Relaxed surfaces of Co2Be (Pnma)

Miller indices refer to the conventional cell with roughly a = 4.7 Å, b = 3.6 Å, c = 6.7 Å. A slab's termination, or an adsorbate's site, needn't be the most stable one. Unless it was free, the lattice is the bulk crystal's, which may come from another functional.

A (013) slab (24 Be and 48 Co atoms, net moment 75.6 μB), relaxed in r2SCAN:
72
Lattice="4.6628 0 0 0 12.8854 0 0 0 23.943" pbc="T T F"
Be 1.809 1.521 7.035
Be 0.522 7.963 7.035
Co 0.737 3.678 7.141
Be 3.092 3.669 7.086
Co 1.904 5.82 7.096
Co 1.594 10.12 7.141
Be 3.902 10.112 7.086
Co 0.428 12.262 7.096
Co 4.098 1.556 7.17
Co 4.227 5.845 7.219
Co 2.896 7.999 7.17
Co 2.767 12.288 7.219
Co 0.826 0.685 9.01
Co 1.967 2.816 8.97
Co 1.505 7.128 9.01
Co 0.365 9.259 8.97
Be 3.159 0.707 9.058
Co 4.283 2.9 9.112
Be 0.627 4.983 9.059
Co 2.975 5.002 9.057
Be 3.835 7.15 9.058
Co 2.711 9.343 9.112
Be 1.704 11.426 9.059
Co 4.019 11.445 9.057
Be 0.699 1.941 10.974
Co 3.027 1.974 11.016
Co 1.558 4.082 10.971
Be 3.883 4.126 11.027
Co 0.304 6.222 10.954
Co 2.639 6.295 11.034
Be 1.633 8.384 10.974
Co 3.967 8.417 11.016
Co 0.774 10.525 10.971
Be 3.111 10.568 11.027
Co 2.027 12.665 10.954
Co 4.356 12.737 11.034
Co 1.636 1.052 12.927
Co 0.307 3.175 12.909
Be 1.552 5.344 12.916
Co 0.696 7.495 12.927
Co 2.024 9.617 12.909
Be 0.779 11.786 12.916
Be 3.964 1.085 12.969
Co 2.635 3.247 12.989
Co 3.889 5.387 12.972
Be 3.03 7.528 12.969
Co 4.359 9.69 12.989
Co 3.105 11.83 12.972
Co 0.38 0.126 14.831
Co 1.952 6.569 14.831
Be 1.504 2.319 14.885
Co 3.836 2.341 14.933
Co 0.644 4.467 14.886
Be 2.959 4.486 14.884
Be 0.828 8.762 14.885
Co 3.158 8.784 14.933
Co 1.688 10.909 14.886
Be 4.036 10.928 14.884
Co 2.696 0.211 14.973
Co 4.298 6.653 14.973
Co 1.896 3.624 16.724
Co 0.435 10.067 16.724
Co 0.565 1.471 16.773
Co 4.235 3.649 16.847
Co 3.068 5.791 16.802
Co 1.767 7.913 16.773
Co 2.759 10.092 16.847
Co 3.926 12.234 16.802
Be 2.853 1.506 16.908
Be 0.761 5.8 16.857
Be 4.141 7.948 16.908
Be 1.571 12.242 16.857

A (210) slab (24 Be and 48 Co atoms, net moment 76.5 μB), relaxed in r2SCAN:
72
Lattice="7.0031 0 0 0 8.587 0 0 0 24.1756" pbc="T T F"
Co 1.723 3.066 7.049
Co 1.778 7.36 7.049
Be 2.927 0.926 7.088
Be 0.574 5.22 7.088
Co 0.593 0.887 7.204
Co 2.908 5.18 7.204
Be 6.353 2.982 7.278
Be 4.152 7.276 7.278
Co 5.216 0.826 7.36
Co 4.031 2.905 7.425
Co 5.288 5.12 7.36
Co 6.473 7.199 7.425
Co 1.901 1.859 8.979
Co 0.568 3.938 9.004
Co 1.601 6.152 8.979
Co 2.934 8.232 9.004
Be 2.88 3.988 9.124
Be 0.622 8.281 9.124
Co 6.499 1.685 9.242
Co 4.006 5.978 9.242
Be 4.202 1.618 9.327
Co 5.177 3.757 9.292
Be 6.303 5.911 9.327
Co 5.327 8.051 9.292
Co 1.669 0.573 10.95
Co 1.833 4.867 10.95
Be 0.667 2.685 10.968
Co 2.976 2.651 11.03
Co 0.526 6.945 11.03
Be 2.835 6.978 10.968
Co 4.026 0.365 11.227
Be 6.362 0.376 11.196
Be 4.142 4.67 11.196
Co 6.479 4.659 11.227
Co 5.358 2.494 11.281
Co 5.146 6.787 11.281
Co 0.524 1.396 12.948
Co 1.645 3.561 12.894
Co 2.978 5.69 12.948
Co 1.857 7.855 12.894
Be 2.861 1.385 12.979
Be 0.641 5.679 12.979
Co 4.027 3.404 13.146
Co 6.478 7.698 13.146
Co 5.17 1.188 13.226
Be 6.336 3.37 13.208
Co 5.335 5.482 13.226
Be 4.168 7.664 13.208
Be 0.7 0.144 14.849
Be 2.801 4.437 14.849
Co 2.997 0.077 14.933
Co 1.826 2.298 14.884
Co 0.504 4.37 14.933
Co 1.676 6.592 14.884
Be 4.123 2.067 15.051
Be 6.381 6.361 15.051
Co 6.436 2.117 15.171
Co 5.102 4.196 15.197
Co 4.069 6.41 15.171
Co 5.402 8.49 15.197
Co 1.715 0.935 16.816
Co 2.972 3.15 16.751
Co 1.787 5.229 16.816
Co 0.53 7.443 16.751
Be 0.65 3.073 16.898
Be 2.851 7.366 16.898
Co 4.095 0.875 16.972
Co 6.41 5.168 16.972
Be 6.429 0.835 17.087
Co 5.28 2.989 17.126
Be 4.076 5.129 17.087
Co 5.225 7.283 17.126

A (101) slab (12 Be and 24 Co atoms, net moment 38.1 μB), relaxed in r2SCAN:
36
Lattice="3.6054 0 0 0 8.4134 0 0 0 25.1604" pbc="T T F"
Be 0.901 6.868 7.199
Co 2.704 8.379 7.44
Be 0.901 1.48 7.854
Co 2.704 2.95 7.888
Co 0.901 4.595 7.932
Co 2.704 6.167 8.36
Co 0.901 7.979 9.054
Co 2.704 1.17 9.444
Co 0.901 2.885 9.613
Be 2.704 4.322 9.749
Co 0.901 5.764 9.973
Be 2.704 7.443 10.358
Be 0.901 0.944 10.899
Co 2.704 2.615 11.297
Be 0.901 4.095 11.607
Co 2.704 5.554 11.685
Co 0.901 7.201 11.835
Co 2.704 0.436 12.275
Co 0.901 2.149 12.885
Co 2.704 3.797 13.326
Co 0.901 5.443 13.476
Be 2.704 6.903 13.554
Co 0.901 8.382 13.863
Be 2.704 1.64 14.262
Be 0.901 3.554 14.803
Co 2.704 5.233 15.187
Be 0.901 6.676 15.411
Co 2.704 8.113 15.547
Co 0.901 1.415 15.716
Co 2.704 3.019 16.106
Co 0.901 4.83 16.801
Co 2.704 6.402 17.228
Be 2.704 1.104 17.306
Co 0.901 8.048 17.272
Co 0.901 2.618 17.721
Be 2.704 4.13 17.961

A (012) slab (20 Be and 40 Co atoms, net moment 63.5 μB), relaxed in r2SCAN:
60
Lattice="4.6628 0 0 0 10.0518 0 0 0 26.2181" pbc="T T F"
Be 1.713 7.568 7.157
Co 3.981 7.786 7.272
Co 0.451 5.636 7.566
Co 2.807 5.682 7.624
Be 3.977 3.59 7.887
Co 1.666 3.584 7.967
Be 0.631 1.503 8.208
Co 3.005 1.571 8.404
Co 1.989 9.447 8.493
Co 4.308 9.567 8.749
Co 0.736 7.383 9.147
Be 3.052 7.335 9.19
Be 1.659 5.274 9.604
Co 3.981 5.27 9.637
Co 0.402 3.116 9.918
Co 2.736 3.24 10.057
Co 1.587 1.012 10.302
Be 3.914 1.083 10.421
Be 0.656 8.997 10.782
Co 2.985 9.021 10.751
Co 1.982 6.852 11.218
Co 4.311 6.949 11.297
Co 0.746 4.753 11.665
Be 3.081 4.813 11.731
Be 1.631 2.644 12.044
Co 3.97 2.712 12.094
Co 0.358 0.534 12.403
Co 2.687 0.629 12.476
Co 1.593 8.501 12.851
Be 3.917 8.557 12.889
Be 0.746 6.374 13.329
Co 3.069 6.43 13.367
Co 1.976 4.25 13.742
Co 4.305 4.345 13.815
Co 0.693 2.167 14.125
Be 3.032 2.235 14.174
Be 1.581 0.066 14.487
Co 3.917 0.126 14.553
Co 0.352 7.982 14.922
Co 2.681 8.079 15.001
Be 4.007 5.934 15.436
Co 1.678 5.91 15.467
Be 0.749 3.796 15.797
Co 3.076 3.867 15.916
Co 1.927 1.639 16.162
Co 4.261 1.763 16.3
Co 0.682 9.661 16.581
Be 3.004 9.657 16.614
Be 1.611 7.596 17.028
Co 3.926 7.547 17.071
Co 0.355 5.364 17.469
Co 2.674 5.484 17.725
Co 1.658 3.308 17.814
Be 4.032 3.376 18.01
Be 0.685 1.289 18.332
Co 2.997 1.295 18.251
Co 1.856 9.249 18.594
Co 4.212 9.294 18.652
Co 0.682 7.145 18.947
Be 2.949 7.363 19.061

A (203) slab (28 Be and 56 Co atoms, net moment 88.6 μB), relaxed in r2SCAN:
84
Lattice="3.6054 0 0 0 19.7952 0 0 0 24.3323" pbc="T T F"
Co 0.901 10.292 7.039
Be 2.704 8.844 7.101
Co 0.901 0.815 7.166
Co 2.704 2.483 7.219
Co 0.901 7.396 7.196
Be 2.704 12.246 7.318
Co 0.901 4.151 7.403
Co 2.704 5.702 7.372
Co 2.704 19.037 7.367
Be 0.901 14.022 7.506
Co 2.704 15.952 7.472
Be 0.901 17.596 7.662
Co 2.704 10.437 8.634
Co 0.901 12.113 8.586
Co 2.704 13.939 8.711
Be 0.901 8.969 8.824
Co 0.901 2.348 8.909
Be 2.704 4.018 8.9
Be 0.901 5.868 8.916
Co 2.704 7.482 8.87
Be 2.704 0.939 8.966
Co 0.901 15.745 8.971
Co 0.901 19.297 9.11
Co 2.704 17.492 9.171
Be 2.704 12.133 10.184
Co 0.901 13.751 10.264
Co 0.901 10.65 10.43
Be 2.704 15.557 10.395
Co 0.901 4.096 10.453
Co 2.704 5.717 10.469
Co 0.901 7.453 10.612
Co 2.704 9.078 10.598
Be 0.901 17.468 10.593
Co 2.704 2.513 10.659
Co 2.704 19.248 10.731
Be 0.901 1.062 10.865
Co 0.901 15.508 11.828
Co 2.704 13.748 11.877
Co 2.704 17.247 12.016
Be 2.704 7.339 12.123
Co 2.704 10.842 12.123
Be 0.901 12.294 12.099
Be 2.704 4.206 12.233
Co 0.901 5.659 12.21
Be 0.901 9.161 12.209
Co 0.901 19.048 12.317
Co 2.704 0.992 12.504
Co 0.901 2.752 12.455
Be 2.704 15.438 13.467
Co 0.901 17.048 13.601
Co 0.901 7.423 13.734
Co 2.704 9.047 13.72
Co 0.901 13.987 13.673
Be 2.704 18.827 13.739
Be 0.901 0.943 13.937
Co 2.704 5.85 13.903
Co 0.901 10.783 13.864
Co 2.704 12.404 13.88
Co 2.704 2.749 14.069
Be 0.901 4.367 14.148
Co 2.704 16.998 15.222
Co 0.901 18.803 15.161
Co 2.704 0.756 15.361
Be 2.704 10.632 15.416
Be 0.901 12.482 15.433
Co 2.704 14.152 15.424
Be 0.901 15.561 15.367
Be 2.704 7.532 15.508
Co 0.901 9.019 15.462
Co 0.901 2.561 15.622
Co 2.704 4.387 15.746
Co 0.901 6.063 15.698
Be 2.704 18.699 16.671
Be 2.704 2.478 16.826
Co 0.901 0.548 16.861
Co 2.704 12.349 16.93
Be 0.901 4.254 17.015
Co 0.901 10.798 16.961
Co 0.901 17.259 16.965
Co 2.704 9.104 17.136
Co 0.901 14.017 17.113
Be 0.901 7.656 17.232
Co 2.704 15.685 17.167
Co 2.704 6.208 17.294

A (011) slab (16 Be and 32 Co atoms, net moment 50.9 μB), relaxed in r2SCAN:
48
Lattice="4.6628 0 0 0 7.8767 0 0 0 25.8102" pbc="T T F"
Be 1.038 1.061 7.162
Co 3.398 1.072 7.241
Be 1.294 4.999 7.162
Co 3.596 5.01 7.241
Co 2.348 3.098 7.936
Co 4.646 7.036 7.936
Co 0.021 2.986 7.967
Co 2.31 6.924 7.967
Be 4.237 1.021 9.236
Co 1.882 1.091 9.162
Co 0.45 5.029 9.162
Be 2.758 4.959 9.236
Be 1.295 3.073 10.1
Be 1.037 7.011 10.1
Co 3.627 3.066 10.194
Co 3.367 7.005 10.194
Co 0.368 1.1 11.291
Co 2.705 1.195 11.331
Co 1.963 5.039 11.291
Co 4.289 5.134 11.331
Co 0.733 3.194 12.328
Co 1.599 7.133 12.328
Be 3.081 3.247 12.411
Be 3.914 7.186 12.411
Be 1.582 1.329 13.399
Be 0.749 5.267 13.399
Co 3.93 1.382 13.483
Co 3.064 5.32 13.483
Co 1.957 3.381 14.479
Co 4.294 3.476 14.519
Co 0.374 7.319 14.479
Co 2.7 7.414 14.519
Co 1.036 1.51 15.616
Co 1.296 5.448 15.616
Be 3.368 1.503 15.71
Be 3.626 5.442 15.71
Co 2.781 3.485 16.648
Be 0.426 3.555 16.574
Co 4.213 7.424 16.648
Be 1.905 7.494 16.574
Co 4.642 1.59 17.843
Co 2.352 5.529 17.843
Co 2.315 1.478 17.874
Co 0.017 5.417 17.874
Co 1.265 3.504 18.569
Be 3.625 3.515 18.648
Co 1.067 7.443 18.569
Be 3.369 7.454 18.648
